Relaxed point defects in AgInTe2 (I-42d)

Each is one defect in a periodic cell, named by the atoms that it adds and removes. Nearby atoms may have rearranged, and its site needn't be the most stable one. Unless it was free, the lattice is the bulk crystal's, which may come from another functional.

One Ag vacancy (Ag15In16Te32), relaxed in r2SCAN+rVV10:
63
Lattice="-12.9529 0 0 0 -12.9529 0 19.4294 19.4294 12.7568" pbc="T T T"
In -9.769 -9.752 0.037
Ag -6.476 -6.476 0
Ag 0 -6.476 0.011
In -3.184 -3.201 0.037
Te -1.505 -1.442 1.419
Te 1.505 1.442 1.419
Te -8.089 -8.102 1.589
Te -1.58 -8.125 1.599
Te -4.864 -4.851 1.589
Te 1.58 -4.828 1.599
Te -8.064 -1.623 1.598
Te -4.889 1.623 1.598
Ag -0.086 -3.124 3.085
In -3.211 -0.048 3.139
In 3.211 0.048 3.139
Ag 0.086 3.124 3.085
In -3.215 -6.48 3.185
In 3.215 -6.473 3.185
Ag -6.478 -3.251 3.191
Ag -6.475 3.251 3.191
Te -1.589 -4.798 4.755
Te 4.85 -4.839 4.791
Te -4.848 -1.656 4.782
Te 1.619 -1.647 4.75
Te -1.619 1.647 4.75
Te 4.848 1.656 4.782
Te -4.85 4.839 4.791
Te 1.589 4.798 4.755
In 0 0 6.35
Ag 3.211 -3.239 6.372
In 6.476 0 6.378
Ag -3.211 3.239 6.372
Ag 3.238 3.265 6.385
In 0 6.476 6.378
In 6.476 6.476 6.407
Ag 9.715 9.688 6.385
Te 1.638 1.626 7.965
Te 8.133 1.629 7.975
Te 4.829 4.858 8.006
Te 11.275 4.888 8.001
Te 1.678 8.065 8.001
Te 8.124 8.095 8.006
Te 4.82 11.324 7.975
Te 11.315 11.327 7.965
In 6.525 3.265 9.618
In 12.957 3.262 9.572
In 6.428 9.688 9.618
In 12.949 9.691 9.572
Ag 3.226 12.954 9.566
Ag 9.727 12.952 9.566
Ag 9.601 6.391 9.672
Ag 3.352 6.562 9.672
Te 14.602 4.897 11.158
Te 11.304 8.056 11.158
Te 14.578 11.34 11.168
Te 8.099 11.366 11.159
Te 4.854 14.54 11.159
Te 11.328 14.566 11.168
Te 7.919 4.971 11.338
Te 5.034 7.982 11.338
Ag 12.953 6.476 12.745
In 16.229 9.661 12.72
In 9.677 16.245 12.72
